Relaxed crystal structures

La3Ni3Si (C2/m), relaxed in r2SCAN:
{"group": "C2/m", "cell": {"a": 11.354, "b": 3.981, "c": 14.548, "beta": 110.71}, "sites": [["La", "4i", 0.0261, 0, 0.3855], ["La", "4i", 0.0941, 0, 0.9212], ["La", "4i", 0.2387, 0, 0.2242], ["Ni", "4i", 0.2989, 0, 0.4672], ["Ni", "4i", 0.3991, 0, 0.9251], ["Ni", "4i", 0.4456, 0, 0.7603], ["Si", "4i", 0.2542, 0, 0.6114]]}

LiLa3Ge3 (C2/m), relaxed in r2SCAN:
{"group": "C2/m", "cell": {"a": 11.431, "b": 4.537, "c": 14.697, "beta": 110.96}, "sites": [["Li", "4i", 0.2489, 0, 0.4071], ["La", "4i", 0.2512, 0, 0.7786], ["La", "4i", 0.3956, 0, 0.0774], ["La", "4i", 0.4628, 0, 0.6185], ["Ge", "4i", 0.0459, 0, 0.23], ["Ge", "4i", 0.108, 0, 0.0757], ["Ge", "4i", 0.1191, 0, 0.5495]]}

LiLa3Ge3 (Cmcm), relaxed in r2SCAN:
{"group": "Cmcm", "cell": {"a": 4.554, "b": 11.044, "c": 14.57}, "sites": [["Li", "4a", 0, 0, 0], ["La", "8f", 0, 0.3088, 0.1025], ["La", "4c", 0, 0.0297, 0.25], ["Ge", "8f", 0, 0.6027, 0.1035], ["Ge", "4c", 0, 0.7424, 0.25]]}

La3PtSi3 (Imm2), relaxed in r2SCAN:
{"group": "Imm2", "cell": {"a": 4.153, "b": 4.423, "c": 18.684}, "sites": [["La", "2a", 0, 0, 0], ["La", "2a", 0, 0, 0.3671], ["La", "2b", 0, 0.5, 0.6833], ["Pt", "2b", 0, 0.5, 0.2487], ["Si", "2a", 0, 0, 0.5459], ["Si", "2a", 0, 0, 0.8207], ["Si", "2b", 0, 0.5, 0.1213]]}

La3MgCu3 (Cmcm), relaxed in r2SCAN:
{"group": "Cmcm", "cell": {"a": 4.664, "b": 10.118, "c": 14.338}, "sites": [["La", "4c", 0, 0.0266, 0.25], ["La", "8f", 0, 0.3089, 0.1046], ["Mg", "4a", 0, 0, 0], ["Cu", "4c", 0, 0.7289, 0.25], ["Cu", "8f", 0, 0.3961, 0.5996]]}

La3CuGe3 (Imm2), relaxed in r2SCAN:
{"group": "Imm2", "cell": {"a": 4.191, "b": 4.456, "c": 18.772}, "sites": [["La", "2a", 0, 0, 0], ["La", "2a", 0, 0, 0.367], ["La", "2b", 0, 0.5, 0.6842], ["Cu", "2b", 0, 0.5, 0.2519], ["Ge", "2a", 0, 0, 0.542], ["Ge", "2a", 0, 0, 0.8194], ["Ge", "2b", 0, 0.5, 0.1258]]}

La3PtGe3 (Imm2), relaxed in r2SCAN:
{"group": "Imm2", "cell": {"a": 4.294, "b": 4.398, "c": 18.959}, "sites": [["La", "2a", 0, 0, 0], ["La", "2a", 0, 0, 0.3641], ["La", "2b", 0, 0.5, 0.685], ["Pt", "2b", 0, 0.5, 0.2502], ["Ge", "2a", 0, 0, 0.5383], ["Ge", "2a", 0, 0, 0.8248], ["Ge", "2b", 0, 0.5, 0.1216]]}
